Relaxed structures: MgPSe3 on MoSeS

In the stack, the two sheets are strained by up to about 3% to share a cell.

The stack (Mg6Mo13P6S13Se31), relaxed in r2SCAN+rVV10:
69
Lattice="11.379 0 0 -5.6895 9.8545 0 0 0 24.1334" pbc="T T F"
Se 6.566 0.254 6.968
Se 3.501 1.013 6.97
Se 0.437 1.768 6.972
Se 8.751 2.527 6.971
Se 5.688 3.286 6.972
Se 2.626 4.041 6.971
Se -0.44 4.798 6.966
Se 7.873 5.559 6.967
Se 4.812 6.317 6.972
Se 1.752 7.073 6.967
Se -1.314 7.835 6.963
Se -4.379 8.592 6.97
Se 3.938 9.349 6.973
Mo -0.001 0.001 8.697
Mo 8.316 0.758 8.696
Mo 5.254 1.516 8.694
Mo 2.188 2.273 8.697
Mo -0.878 3.032 8.695
Mo 7.438 3.792 8.695
Mo 4.375 4.548 8.698
Mo 1.31 5.304 8.69
Mo -1.754 6.065 8.685
Mo 6.563 6.825 8.694
Mo 3.499 7.58 8.696
Mo 0.438 8.337 8.686
Mo -2.626 9.097 8.69
S 6.566 0.247 10.241
S 3.507 1.009 10.244
S 8.749 2.53 10.247
S 2.622 4.041 10.248
S -0.445 4.805 10.235
S 7.876 5.565 10.24
S 4.812 6.317 10.248
S 1.744 7.07 10.238
S -1.311 7.831 10.228
S -4.373 8.594 10.245
S 0.436 1.769 10.25
S 5.689 3.285 10.251
S 3.939 9.348 10.25
Se 5.951 1.214 13.723
Se 2.271 1.256 13.723
Se 9.769 1.329 13.718
Se 0.274 4.491 13.733
Se 7.968 4.535 13.722
Se 4.079 4.617 13.719
Se 2.28 7.831 13.73
Se 5.954 7.778 13.715
Se -1.616 7.901 13.737
P 4.101 0.174 14.312
P -1.584 3.452 14.31
P 4.106 6.74 14.31
Mg 0.314 0.167 15.372
Mg 6.003 3.452 15.373
Mg 0.314 6.737 15.374
Mg 7.901 0.17 15.467
Mg 2.211 3.455 15.468
Mg -3.48 6.741 15.468
P 4.104 0.172 16.523
P -1.584 3.454 16.522
P 4.105 6.74 16.522
Se 4.13 2.294 17.114
Se 0.239 2.37 17.114
Se 7.942 2.416 17.111
Se -1.559 5.577 17.112
Se 2.253 5.701 17.112
Se 5.929 5.656 17.112
Se 0.239 8.942 17.112
Se 4.132 8.862 17.113
Se -3.437 8.986 17.113
